Relaxed structures from a DFT study of an adlayer of atomic H on Al/Co-terminated CoAl(110)

They can include metastable forms and reference structures, such as a clean host or a free molecule. Learned potentials proposed many of the starting structures, and made any amorphous part.

A slab (Al32Co32H), relaxed in rev-vdW-DF2 with the first 32 atoms held:
65
Lattice="9.8332 0 0 -3.2777 9.2708 0 0 0 22.5" pbc="T T F"
Al 0 0 6
Co 2.458 0 6
Al 4.917 0 6
Co 7.375 0 6
Co -0.819 2.318 6
Al 1.639 2.318 6
Co 4.097 2.318 6
Al 6.555 2.318 6
Al -1.639 4.635 6
Co 0.819 4.635 6
Al 3.278 4.635 6
Co 5.736 4.635 6
Co -2.458 6.953 6
Al 0 6.953 6
Co 2.458 6.953 6
Al 4.917 6.953 6
Co 0.819 1.159 8.007
Al 3.278 1.159 8.007
Co 5.736 1.159 8.007
Al 8.194 1.159 8.007
Al 0 3.477 8.007
Co 2.458 3.477 8.007
Al 4.917 3.477 8.007
Co 7.375 3.477 8.007
Co -0.819 5.794 8.007
Al 1.639 5.794 8.007
Co 4.097 5.794 8.007
Al 6.555 5.794 8.007
Al -1.639 8.112 8.007
Co 0.819 8.112 8.007
Al 3.278 8.112 8.007
Co 5.736 8.112 8.007
Al -0.001 0 10.012
Al 4.919 0.004 10.016
Co 7.372 0.002 9.994
Co -0.819 2.315 10.002
Al 1.637 2.318 10.021
Co 4.095 2.319 9.998
Al 6.553 2.315 10.016
Co 0.808 4.643 10.011
Al 3.277 4.636 10.021
Co 5.737 4.634 10
Al 8.191 4.632 10.025
Co -2.457 6.953 9.995
Al 0.004 6.959 10.02
Co 2.462 6.953 10.002
Al 4.917 6.954 10.011
Co -0.818 9.269 10.002
Co 0.824 1.139 11.943
Co 5.739 1.159 11.942
Co 2.463 3.471 11.939
Co 7.369 3.454 11.937
Co 4.119 5.798 11.942
Co 0.842 8.123 11.934
Co 5.746 8.103 11.919
Co -0.789 5.792 11.964
Al 8.198 1.144 12.143
Al 3.28 1.157 12.141
Al 0.005 3.467 12.146
Al 4.916 3.476 12.14
Al 1.658 5.79 12.143
Al 6.584 5.796 12.133
Al -1.637 8.084 12.138
Al 3.293 8.114 12.143
H -1.376 6.343 13.275

A slab (Al32Co32H), relaxed in rev-vdW-DF2 with the first 32 atoms held:
65
Lattice="9.8332 0 0 -3.2777 9.2708 0 0 0 22.5" pbc="T T F"
Al 0 0 6
Co 2.458 0 6
Al 4.917 0 6
Co 7.375 0 6
Co -0.819 2.318 6
Al 1.639 2.318 6
Co 4.097 2.318 6
Al 6.555 2.318 6
Al -1.639 4.635 6
Co 0.819 4.635 6
Al 3.278 4.635 6
Co 5.736 4.635 6
Co -2.458 6.953 6
Al 0 6.953 6
Co 2.458 6.953 6
Al 4.917 6.953 6
Co 0.819 1.159 8.007
Al 3.278 1.159 8.007
Co 5.736 1.159 8.007
Al 8.194 1.159 8.007
Al 0 3.477 8.007
Co 2.458 3.477 8.007
Al 4.917 3.477 8.007
Co 7.375 3.477 8.007
Co -0.819 5.794 8.007
Al 1.639 5.794 8.007
Co 4.097 5.794 8.007
Al 6.555 5.794 8.007
Al -1.639 8.112 8.007
Co 0.819 8.112 8.007
Al 3.278 8.112 8.007
Co 5.736 8.112 8.007
Co 7.369 0.001 9.999
Al 9.824 0.006 10.018
Al 1.639 2.317 10.011
Co 4.099 2.312 9.999
Al 6.555 2.318 10.018
Co 9.011 2.323 9.999
Al -1.635 4.643 10.031
Co 0.821 4.638 10.001
Al 3.285 4.63 10.02
Co 5.742 4.635 9.999
Co -2.456 6.957 10.001
Al 0.001 6.953 10.002
Co 2.457 6.95 10.001
Al 4.917 6.954 10.011
Co -0.823 9.267 10.001
Al 1.634 9.264 10.031
Co 0.822 1.179 11.936
Co 5.736 1.159 11.946
Co 2.457 3.453 11.937
Co 7.375 3.477 11.946
Co 4.12 5.803 11.937
Co 5.717 8.103 11.937
Co -0.776 5.846 11.971
Co 0.785 8.054 11.971
Al 3.281 1.137 12.147
Al 8.2 1.155 12.138
Al -0.003 3.495 12.148
Al 4.912 3.48 12.137
Al 1.689 5.759 12.121
Al 6.577 5.798 12.147
Al -1.688 8.147 12.119
Al 3.26 8.109 12.148
H -0.135 7.049 12.972

A slab (Al32Co32H4), relaxed in rev-vdW-DF2 with the first 32 atoms held:
68
Lattice="9.8332 0 0 -3.2777 9.2708 0 0 0 22.5" pbc="T T F"
Al 0 0 6
Co 2.458 0 6
Al 4.917 0 6
Co 7.375 0 6
Co -0.819 2.318 6
Al 1.639 2.318 6
Co 4.097 2.318 6
Al 6.555 2.318 6
Al -1.639 4.635 6
Co 0.819 4.635 6
Al 3.278 4.635 6
Co 5.736 4.635 6
Co -2.458 6.953 6
Al 0 6.953 6
Co 2.458 6.953 6
Al 4.917 6.953 6
Co 0.819 1.159 8.007
Al 3.278 1.159 8.007
Co 5.736 1.159 8.007
Al 8.194 1.159 8.007
Al 0 3.477 8.007
Co 2.458 3.477 8.007
Al 4.917 3.477 8.007
Co 7.375 3.477 8.007
Co -0.819 5.794 8.007
Al 1.639 5.794 8.007
Co 4.097 5.794 8.007
Al 6.555 5.794 8.007
Al -1.639 8.112 8.007
Co 0.819 8.112 8.007
Al 3.278 8.112 8.007
Co 5.736 8.112 8.007
Al -0.001 0.001 9.984
Co 2.458 0 10.005
Al 4.917 0 9.984
Co 7.375 0 10.005
Co -0.818 2.318 10.005
Al 1.639 2.318 10.043
Co 4.096 2.318 10.006
Al 6.555 2.318 10.047
Al -1.64 4.636 9.984
Co 0.819 4.636 10.005
Al 3.278 4.635 9.985
Co 5.736 4.635 10.006
Co -2.457 6.953 10.005
Al 0 6.953 10.043
Co 2.457 6.953 10.005
Al 4.917 6.953 10.047
Co 0.749 1.07 11.964
Co 5.675 1.061 11.966
Co 2.528 3.566 11.965
Co 7.436 3.575 11.966
Co -0.89 5.705 11.964
Co 4.036 5.697 11.966
Co 0.89 8.201 11.964
Co 5.797 8.21 11.966
Al 3.197 1.214 12.118
Al 8.117 1.216 12.123
Al 0.08 3.421 12.117
Al 4.994 3.42 12.124
Al 1.558 5.85 12.118
Al 6.478 5.851 12.123
Al -1.558 8.056 12.118
Al 3.355 8.055 12.123
H 4.706 0.143 13.012
H -1.426 4.49 13.012
H 3.066 4.78 13.012
H -3.065 9.126 13.012

A slab (Al32Co32H4), relaxed in rev-vdW-DF2 with the first 32 atoms held:
68
Lattice="9.8332 0 0 -3.2777 9.2708 0 0 0 22.5" pbc="T T F"
Al 0 0 6
Co 2.458 0 6
Al 4.917 0 6
Co 7.375 0 6
Co -0.819 2.318 6
Al 1.639 2.318 6
Co 4.097 2.318 6
Al 6.555 2.318 6
Al -1.639 4.635 6
Co 0.819 4.635 6
Al 3.278 4.635 6
Co 5.736 4.635 6
Co -2.458 6.953 6
Al 0 6.953 6
Co 2.458 6.953 6
Al 4.917 6.953 6
Co 0.819 1.159 8.007
Al 3.278 1.159 8.007
Co 5.736 1.159 8.007
Al 8.194 1.159 8.007
Al 0 3.477 8.007
Co 2.458 3.477 8.007
Al 4.917 3.477 8.007
Co 7.375 3.477 8.007
Co -0.819 5.794 8.007
Al 1.639 5.794 8.007
Co 4.097 5.794 8.007
Al 6.555 5.794 8.007
Al -1.639 8.112 8.007
Co 0.819 8.112 8.007
Al 3.278 8.112 8.007
Co 5.736 8.112 8.007
Al -0.001 0 9.985
Al 4.916 0 9.985
Co -0.819 2.317 10.005
Al 1.639 2.317 10.046
Co 4.097 2.318 10.005
Al 6.555 2.317 10.046
Al -1.638 4.636 9.985
Co 0.819 4.637 10.005
Al 3.279 4.636 9.985
Co 5.736 4.637 10.005
Co -2.458 6.953 10.005
Al 0 6.953 10.042
Co 2.458 6.953 10.005
Al 4.916 6.953 10.043
Co -0.819 9.269 10.005
Co 4.097 9.269 10.005
Co 0.749 1.07 11.966
Co 5.666 1.071 11.966
Co 2.529 3.566 11.966
Co 7.445 3.565 11.965
Co -0.879 5.7 11.965
Co 4.039 5.7 11.965
Co 0.879 8.207 11.965
Co 5.795 8.206 11.965
Al 3.2 1.212 12.123
Al 8.116 1.212 12.123
Al 0.078 3.424 12.123
Al 4.995 3.423 12.123
Al 1.561 5.851 12.118
Al 6.478 5.851 12.119
Al -1.561 8.056 12.118
Al 3.355 8.055 12.119
H 3.075 4.782 13.011
H 7.995 4.782 13.011
H -3.077 9.125 13.011
H 1.837 9.126 13.011

A slab (Al32Co32H4), relaxed in rev-vdW-DF2 with the first 32 atoms held:
68
Lattice="9.8332 0 0 -3.2777 9.2708 0 0 0 22.5" pbc="T T F"
Al 0 0 6
Co 2.458 0 6
Al 4.917 0 6
Co 7.375 0 6
Co -0.819 2.318 6
Al 1.639 2.318 6
Co 4.097 2.318 6
Al 6.555 2.318 6
Al -1.639 4.635 6
Co 0.819 4.635 6
Al 3.278 4.635 6
Co 5.736 4.635 6
Co -2.458 6.953 6
Al 0 6.953 6
Co 2.458 6.953 6
Al 4.917 6.953 6
Co 0.819 1.159 8.007
Al 3.278 1.159 8.007
Co 5.736 1.159 8.007
Al 8.194 1.159 8.007
Al 0 3.477 8.007
Co 2.458 3.477 8.007
Al 4.917 3.477 8.007
Co 7.375 3.477 8.007
Co -0.819 5.794 8.007
Al 1.639 5.794 8.007
Co 4.097 5.794 8.007
Al 6.555 5.794 8.007
Al -1.639 8.112 8.007
Co 0.819 8.112 8.007
Al 3.278 8.112 8.007
Co 5.736 8.112 8.007
Co 2.461 0.005 10.002
Al 4.919 0.004 10.002
Al 1.63 2.324 9.991
Co 4.096 2.32 10.006
Al 6.551 2.31 9.998
Co 9.01 2.313 10.004
Co 0.817 4.638 10.005
Al 3.27 4.642 10.041
Co 5.732 4.63 10.004
Al 8.191 4.631 10.032
Al 4.925 6.947 9.991
Co -2.455 6.952 10.005
Al 0.006 6.961 10.017
Co 2.462 6.957 10.002
Al -3.27 9.266 10.042
Co 4.098 9.27 10.007
Co -0.793 5.832 11.949
Co 0.86 1.234 11.968
Co 5.747 1.17 12
Co 2.389 3.425 11.969
Co 7.313 3.382 11.967
Co 4.156 5.856 11.967
Co 5.713 8.026 11.969
Co 0.846 8.15 11.97
Al 8.253 1.103 12.121
Al 3.291 1.159 12.071
Al -0.072 3.513 12.124
Al 4.845 3.515 12.117
Al 6.614 5.736 12.122
Al 1.67 5.793 12.145
Al -1.65 8.14 12.144
Al 3.274 8.123 12.075
H 4.919 0.026 12.954
H 1.801 2.207 12.997
H 6.394 2.386 12.984
H 4.762 7.064 12.998

A slab (Al32Co32H4), relaxed in rev-vdW-DF2 with the first 32 atoms held:
68
Lattice="9.8332 0 0 -3.2777 9.2708 0 0 0 22.5" pbc="T T F"
Al 0 0 6
Co 2.458 0 6
Al 4.917 0 6
Co 7.375 0 6
Co -0.819 2.318 6
Al 1.639 2.318 6
Co 4.097 2.318 6
Al 6.555 2.318 6
Al -1.639 4.635 6
Co 0.819 4.635 6
Al 3.278 4.635 6
Co 5.736 4.635 6
Co -2.458 6.953 6
Al 0 6.953 6
Co 2.458 6.953 6
Al 4.917 6.953 6
Co 0.819 1.159 8.007
Al 3.278 1.159 8.007
Co 5.736 1.159 8.007
Al 8.194 1.159 8.007
Al 0 3.477 8.007
Co 2.458 3.477 8.007
Al 4.917 3.477 8.007
Co 7.375 3.477 8.007
Co -0.819 5.794 8.007
Al 1.639 5.794 8.007
Co 4.097 5.794 8.007
Al 6.555 5.794 8.007
Al -1.639 8.112 8.007
Co 0.819 8.112 8.007
Al 3.278 8.112 8.007
Co 5.736 8.112 8.007
Al 0.001 0 9.986
Co 2.458 0.002 10.006
Al 4.917 0 9.985
Co 7.375 0.001 10.005
Co -0.82 2.317 10.005
Al 1.639 2.318 10.042
Co 4.095 2.317 10.006
Al 6.554 2.318 10.044
Al -1.639 4.636 9.986
Co 0.82 4.636 10.005
Al 3.278 4.635 9.986
Co 5.737 4.635 10.006
Co -2.458 6.953 10.006
Al -0.001 6.954 10.044
Co 2.457 6.952 10.005
Al 4.917 6.953 10.045
Co 0.762 1.066 11.965
Co 5.682 1.062 11.965
Co 2.527 3.562 11.965
Co 7.436 3.566 11.966
Co -0.883 5.707 11.966
Co 4.04 5.7 11.966
Co 0.893 8.195 11.965
Co 5.806 8.197 11.966
Al 3.202 1.213 12.122
Al 8.119 1.212 12.117
Al 0.08 3.42 12.112
Al 4.993 3.42 12.123
Al 1.563 5.848 12.117
Al 6.482 5.846 12.126
Al -1.56 8.059 12.124
Al 3.357 8.056 12.119
H 9.628 0.15 13.009
H 4.705 0.15 13.008
H -1.419 4.48 13.006
H 3.068 4.779 13.009

A slab (Al32Co32H6), relaxed in rev-vdW-DF2 with the first 32 atoms held:
70
Lattice="9.8332 0 0 -3.2777 9.2708 0 0 0 22.5" pbc="T T F"
Al 0 0 6
Co 2.458 0 6
Al 4.917 0 6
Co 7.375 0 6
Co -0.819 2.318 6
Al 1.639 2.318 6
Co 4.097 2.318 6
Al 6.555 2.318 6
Al -1.639 4.635 6
Co 0.819 4.635 6
Al 3.278 4.635 6
Co 5.736 4.635 6
Co -2.458 6.953 6
Al 0 6.953 6
Co 2.458 6.953 6
Al 4.917 6.953 6
Co 0.819 1.159 8.007
Al 3.278 1.159 8.007
Co 5.736 1.159 8.007
Al 8.194 1.159 8.007
Al 0 3.477 8.007
Co 2.458 3.477 8.007
Al 4.917 3.477 8.007
Co 7.375 3.477 8.007
Co -0.819 5.794 8.007
Al 1.639 5.794 8.007
Co 4.097 5.794 8.007
Al 6.555 5.794 8.007
Al -1.639 8.112 8.007
Co 0.819 8.112 8.007
Al 3.278 8.112 8.007
Co 5.736 8.112 8.007
Al -0.003 0.016 9.994
Co 2.458 0 10.009
Co 7.375 0 10.01
Co -0.818 2.325 10.01
Al 1.639 2.318 10.008
Co 4.096 2.31 10.01
Al 6.555 2.318 10.045
Co 0.819 4.636 10.009
Al 3.281 4.62 9.995
Co 5.736 4.636 10.01
Al -1.642 4.651 9.994
Co 2.457 6.946 10.01
Co -2.457 6.961 10.01
Al 0 6.953 10.008
Al 4.916 6.953 10.045
Al 1.642 9.255 9.994
Co 5.685 1.045 11.974
Co 0.803 1.163 12.007
Co 2.474 3.472 12.007
Co 7.426 3.591 11.974
Co 4.046 5.681 11.974
Co -0.836 5.799 12.007
Co 0.835 8.108 12.007
Co 5.787 8.226 11.974
Al 3.264 1.155 12.071
Al 8.13 1.226 12.121
Al 4.981 3.41 12.12
Al 0.014 3.481 12.071
Al 1.625 5.79 12.071
Al 6.491 5.861 12.121
Al 3.342 8.046 12.12
Al -1.625 8.116 12.071
H 4.747 0.067 13.005
H 1.643 2.314 12.957
H -1.471 4.571 13.005
H 3.108 4.702 13.005
H 0.005 6.95 12.957
H -3.11 9.205 13.005

A slab (Al32Co32H6), relaxed in rev-vdW-DF2 with the first 32 atoms held:
70
Lattice="9.8332 0 0 -3.2777 9.2708 0 0 0 22.5" pbc="T T F"
Al 0 0 6
Co 2.458 0 6
Al 4.917 0 6
Co 7.375 0 6
Co -0.819 2.318 6
Al 1.639 2.318 6
Co 4.097 2.318 6
Al 6.555 2.318 6
Al -1.639 4.635 6
Co 0.819 4.635 6
Al 3.278 4.635 6
Co 5.736 4.635 6
Co -2.458 6.953 6
Al 0 6.953 6
Co 2.458 6.953 6
Al 4.917 6.953 6
Co 0.819 1.159 8.007
Al 3.278 1.159 8.007
Co 5.736 1.159 8.007
Al 8.194 1.159 8.007
Al 0 3.477 8.007
Co 2.458 3.477 8.007
Al 4.917 3.477 8.007
Co 7.375 3.477 8.007
Co -0.819 5.794 8.007
Al 1.639 5.794 8.007
Co 4.097 5.794 8.007
Al 6.555 5.794 8.007
Al -1.639 8.112 8.007
Co 0.819 8.112 8.007
Al 3.278 8.112 8.007
Co 5.736 8.112 8.007
Co 2.458 0 10.009
Al 4.916 0 10.041
Co 7.373 0 10.01
Al 9.832 0.001 10.043
Co -0.813 2.321 10.011
Al 1.653 2.32 9.994
Co 4.104 2.32 10.009
Al 6.571 2.32 9.994
Al -1.639 4.636 10.011
Co 0.819 4.635 10.01
Al 3.277 4.636 10.01
Co 5.735 4.635 10.008
Al -0.014 6.95 9.994
Co 2.452 6.952 10.011
Al 4.902 6.951 9.994
Co 7.368 6.953 10.01
Co 0.902 1.25 11.973
Co 5.823 1.245 11.973
Co 2.464 3.462 12.006
Co 7.384 3.46 12.007
Co -0.822 5.807 12.006
Co 4.098 5.804 12.006
Co 0.738 8.02 11.972
Co 5.657 8.018 11.973
Al 3.362 1.114 12.115
Al 8.277 1.118 12.121
Al 0.002 3.492 12.083
Al 4.916 3.49 12.071
Al 1.641 5.778 12.08
Al 6.557 5.779 12.075
Al -1.721 8.155 12.118
Al 3.195 8.154 12.121
H 1.844 2.222 13.001
H 6.439 2.447 13.006
H -1.626 4.627 12.952
H 3.281 4.633 12.953
H -0.194 7.041 13.002
H 4.716 7.044 13.001

A slab (Al32Co32H6), relaxed in rev-vdW-DF2 with the first 32 atoms held:
70
Lattice="9.8332 0 0 -3.2777 9.2708 0 0 0 22.5" pbc="T T F"
Al 0 0 6
Co 2.458 0 6
Al 4.917 0 6
Co 7.375 0 6
Co -0.819 2.318 6
Al 1.639 2.318 6
Co 4.097 2.318 6
Al 6.555 2.318 6
Al -1.639 4.635 6
Co 0.819 4.635 6
Al 3.278 4.635 6
Co 5.736 4.635 6
Co -2.458 6.953 6
Al 0 6.953 6
Co 2.458 6.953 6
Al 4.917 6.953 6
Co 0.819 1.159 8.007
Al 3.278 1.159 8.007
Co 5.736 1.159 8.007
Al 8.194 1.159 8.007
Al 0 3.477 8.007
Co 2.458 3.477 8.007
Al 4.917 3.477 8.007
Co 7.375 3.477 8.007
Co -0.819 5.794 8.007
Al 1.639 5.794 8.007
Co 4.097 5.794 8.007
Al 6.555 5.794 8.007
Al -1.639 8.112 8.007
Co 0.819 8.112 8.007
Al 3.278 8.112 8.007
Co 5.736 8.112 8.007
Al 0.016 0.002 9.994
Co 2.465 0.005 10.01
Al 4.932 0.002 9.994
Co 7.381 0.003 10.009
Co -0.82 2.317 10.008
Al 1.638 2.319 10.008
Co 4.096 2.317 10.01
Al 6.554 2.318 10.01
Co 0.814 4.634 10.009
Al 3.264 4.633 9.994
Co 5.73 4.633 10.01
Al 8.179 4.633 9.995
Co -2.459 6.953 10.01
Al -0.001 6.954 10.043
Co 2.457 6.953 10.009
Al 4.916 6.953 10.044
Co 0.828 1.145 12.007
Co 5.748 1.141 12.007
Co 2.455 3.488 12.006
Co 7.369 3.489 12.007
Co -0.905 5.708 11.974
Co 4.016 5.703 11.973
Co 0.909 8.197 11.973
Co 5.825 8.197 11.974
Al 3.278 1.173 12.074
Al 8.194 1.172 12.07
Al 0.003 3.462 12.068
Al 4.918 3.46 12.079
Al 1.556 5.835 12.118
Al 6.474 5.832 12.124
Al -1.556 8.073 12.119
Al 3.36 8.071 12.118
H 4.794 0.135 13.005
H 9.716 0.134 13.005
H 1.68 2.29 12.956
H 6.579 2.3 12.955
H -1.514 4.499 13.004
H 3.082 4.721 13.001

A slab (Al32Co32H6), relaxed in rev-vdW-DF2 with the first 32 atoms held:
70
Lattice="9.8332 0 0 -3.2777 9.2708 0 0 0 22.5" pbc="T T F"
Al 0 0 6
Co 2.458 0 6
Al 4.917 0 6
Co 7.375 0 6
Co -0.819 2.318 6
Al 1.639 2.318 6
Co 4.097 2.318 6
Al 6.555 2.318 6
Al -1.639 4.635 6
Co 0.819 4.635 6
Al 3.278 4.635 6
Co 5.736 4.635 6
Co -2.458 6.953 6
Al 0 6.953 6
Co 2.458 6.953 6
Al 4.917 6.953 6
Co 0.819 1.159 8.007
Al 3.278 1.159 8.007
Co 5.736 1.159 8.007
Al 8.194 1.159 8.007
Al 0 3.477 8.007
Co 2.458 3.477 8.007
Al 4.917 3.477 8.007
Co 7.375 3.477 8.007
Co -0.819 5.794 8.007
Al 1.639 5.794 8.007
Co 4.097 5.794 8.007
Al 6.555 5.794 8.007
Al -1.639 8.112 8.007
Co 0.819 8.112 8.007
Al 3.278 8.112 8.007
Co 5.736 8.112 8.007
Al -0.002 0.014 9.994
Co 2.459 0 10.01
Co 7.375 0 10.009
Co -0.821 2.324 10.009
Al 1.638 2.318 10.011
Co 4.097 2.31 10.011
Al 6.554 2.318 10.043
Al -1.641 4.65 9.994
Co 0.82 4.637 10.008
Al 3.281 4.62 9.994
Co 5.736 4.637 10.011
Co 2.459 6.946 10.009
Co -2.459 6.959 10.011
Al -0.001 6.954 10.01
Al 4.917 6.954 10.041
Al 1.641 9.256 9.994
Co 5.678 1.051 11.973
Co 0.808 1.157 12.006
Co 2.477 3.473 12.007
Co 7.437 3.582 11.973
Co 4.045 5.683 11.973
Co -0.827 5.79 12.006
Co 0.834 8.111 12.006
Co 5.796 8.218 11.972
Al 3.264 1.152 12.082
Al 8.127 1.221 12.119
Al 4.983 3.413 12.121
Al 0.016 3.48 12.075
Al 1.626 5.79 12.071
Al 6.489 5.858 12.121
Al 3.348 8.048 12.115
Al -1.623 8.115 12.08
H 9.689 0.152 13.001
H 1.643 2.313 12.952
H 3.119 4.699 13.005
H 8.044 4.793 13
H 0.018 6.941 12.954
H 1.795 9.11 13

A slab (Al32Co32H8), relaxed in rev-vdW-DF2 with the first 32 atoms held:
72
Lattice="9.8332 0 0 -3.2777 9.2708 0 0 0 22.5" pbc="T T F"
Al 0 0 6
Co 2.458 0 6
Al 4.917 0 6
Co 7.375 0 6
Co -0.819 2.318 6
Al 1.639 2.318 6
Co 4.097 2.318 6
Al 6.555 2.318 6
Al -1.639 4.635 6
Co 0.819 4.635 6
Al 3.278 4.635 6
Co 5.736 4.635 6
Co -2.458 6.953 6
Al 0 6.953 6
Co 2.458 6.953 6
Al 4.917 6.953 6
Co 0.819 1.159 8.007
Al 3.278 1.159 8.007
Co 5.736 1.159 8.007
Al 8.194 1.159 8.007
Al 0 3.477 8.007
Co 2.458 3.477 8.007
Al 4.917 3.477 8.007
Co 7.375 3.477 8.007
Co -0.819 5.794 8.007
Al 1.639 5.794 8.007
Co 4.097 5.794 8.007
Al 6.555 5.794 8.007
Al -1.639 8.112 8.007
Co 0.819 8.112 8.007
Al 3.278 8.112 8.007
Co 5.736 8.112 8.007
Al 4.915 0.001 10.006
Al 9.832 0.001 10.006
Co -0.818 2.319 10.014
Al 1.64 2.317 10.006
Co 4.098 2.319 10.014
Al 6.557 2.317 10.006
Co 0.818 4.634 10.014
Al 3.276 4.636 10.006
Co 5.735 4.634 10.014
Al 8.193 4.636 10.006
Co -2.457 6.955 10.014
Al 0.001 6.952 10.006
Co 2.459 6.955 10.014
Al 4.918 6.952 10.006
Co -0.821 9.269 10.014
Co 4.096 9.269 10.014
Co 0.819 1.159 12.008
Co 5.736 1.159 12.008
Co 2.458 3.476 12.008
Co 7.375 3.476 12.008
Co -0.819 5.794 12.008
Co 4.097 5.794 12.008
Co 0.819 8.112 12.008
Co 5.736 8.112 12.008
Al 3.278 1.159 12.075
Al 8.194 1.159 12.076
Al 0 3.477 12.077
Al 4.916 3.477 12.076
Al 1.639 5.794 12.076
Al 6.555 5.794 12.075
Al -1.639 8.112 12.076
Al 3.278 8.112 12.076
H 1.553 2.378 12.977
H 6.47 2.379 12.977
H -1.561 4.58 12.977
H 3.364 4.574 12.977
H -0.091 7.017 12.977
H 4.83 7.014 12.977
H -3.188 9.208 12.977
H 1.725 9.21 12.977

A slab (Al32Co32H8), relaxed in rev-vdW-DF2 with the first 32 atoms held:
72
Lattice="9.8332 0 0 -3.2777 9.2708 0 0 0 22.5" pbc="T T F"
Al 0 0 6
Co 2.458 0 6
Al 4.917 0 6
Co 7.375 0 6
Co -0.819 2.318 6
Al 1.639 2.318 6
Co 4.097 2.318 6
Al 6.555 2.318 6
Al -1.639 4.635 6
Co 0.819 4.635 6
Al 3.278 4.635 6
Co 5.736 4.635 6
Co -2.458 6.953 6
Al 0 6.953 6
Co 2.458 6.953 6
Al 4.917 6.953 6
Co 0.819 1.159 8.007
Al 3.278 1.159 8.007
Co 5.736 1.159 8.007
Al 8.194 1.159 8.007
Al 0 3.477 8.007
Co 2.458 3.477 8.007
Al 4.917 3.477 8.007
Co 7.375 3.477 8.007
Co -0.819 5.794 8.007
Al 1.639 5.794 8.007
Co 4.097 5.794 8.007
Al 6.555 5.794 8.007
Al -1.639 8.112 8.007
Co 0.819 8.112 8.007
Al 3.278 8.112 8.007
Co 5.736 8.112 8.007
Co 2.46 0.001 10.014
Co 7.376 0.001 10.014
Al 1.638 2.318 10.006
Co 4.097 2.316 10.014
Al 6.555 2.318 10.006
Co 9.013 2.316 10.014
Al -1.637 4.634 10.006
Co 0.821 4.636 10.014
Al 3.28 4.634 10.006
Co 5.738 4.636 10.013
Al -0.001 6.954 10.006
Co 2.458 6.951 10.014
Al 4.916 6.954 10.006
Co 7.374 6.951 10.013
Al -3.276 9.27 10.006
Al 1.641 9.27 10.006
Co 0.821 1.158 12.008
Co 5.737 1.158 12.009
Co 2.46 3.476 12.008
Co 7.376 3.476 12.009
Co -0.818 5.793 12.009
Co 4.099 5.793 12.008
Co 0.821 8.111 12.009
Co 5.738 8.111 12.008
Al 3.279 1.158 12.077
Al 8.195 1.158 12.076
Al 0.001 3.476 12.076
Al 4.918 3.476 12.076
Al 1.64 5.793 12.076
Al 6.556 5.794 12.077
Al -1.638 8.111 12.076
Al 3.279 8.111 12.076
H 4.836 0.057 12.978
H 9.749 0.06 12.977
H 1.714 2.264 12.978
H 6.638 2.259 12.977
H 3.2 4.69 12.977
H 8.113 4.693 12.978
H 0.082 6.895 12.977
H 4.993 6.899 12.978

A slab (Al32Co32H8), relaxed in rev-vdW-DF2 with the first 32 atoms held:
72
Lattice="9.8332 0 0 -3.2777 9.2708 0 0 0 22.5" pbc="T T F"
Al 0 0 6
Co 2.458 0 6
Al 4.917 0 6
Co 7.375 0 6
Co -0.819 2.318 6
Al 1.639 2.318 6
Co 4.097 2.318 6
Al 6.555 2.318 6
Al -1.639 4.635 6
Co 0.819 4.635 6
Al 3.278 4.635 6
Co 5.736 4.635 6
Co -2.458 6.953 6
Al 0 6.953 6
Co 2.458 6.953 6
Al 4.917 6.953 6
Co 0.819 1.159 8.007
Al 3.278 1.159 8.007
Co 5.736 1.159 8.007
Al 8.194 1.159 8.007
Al 0 3.477 8.007
Co 2.458 3.477 8.007
Al 4.917 3.477 8.007
Co 7.375 3.477 8.007
Co -0.819 5.794 8.007
Al 1.639 5.794 8.007
Co 4.097 5.794 8.007
Al 6.555 5.794 8.007
Al -1.639 8.112 8.007
Co 0.819 8.112 8.007
Al 3.278 8.112 8.007
Co 5.736 8.112 8.007
Al 0.001 -0.001 10.006
Co 2.459 0.002 10.014
Al 4.918 -0.001 10.006
Co 7.376 0.002 10.014
Al 1.637 2.319 10.006
Co 4.096 2.316 10.014
Al 6.554 2.319 10.006
Co 9.012 2.316 10.014
Al -1.638 4.635 10.006
Co 0.82 4.637 10.014
Al 3.279 4.635 10.006
Co 5.737 4.637 10.014
Al -0.002 6.954 10.006
Co 2.457 6.952 10.014
Al 4.915 6.955 10.006
Co 7.373 6.952 10.014
Co 0.819 1.159 12.009
Co 5.735 1.16 12.009
Co 2.457 3.477 12.008
Co 7.374 3.477 12.009
Co -0.82 5.795 12.008
Co 4.096 5.795 12.008
Co 0.819 8.112 12.009
Co 5.735 8.112 12.008
Al 3.277 1.159 12.076
Al 8.194 1.159 12.076
Al -0.001 3.477 12.076
Al 4.916 3.477 12.075
Al 1.638 5.794 12.077
Al 6.555 5.795 12.077
Al -1.64 8.112 12.075
Al 3.277 8.113 12.076
H 4.823 0.066 12.977
H 9.741 0.065 12.977
H 1.73 2.253 12.977
H 6.648 2.253 12.977
H 3.197 4.692 12.977
H 8.109 4.696 12.977
H 0.088 6.891 12.977
H 5.005 6.89 12.977
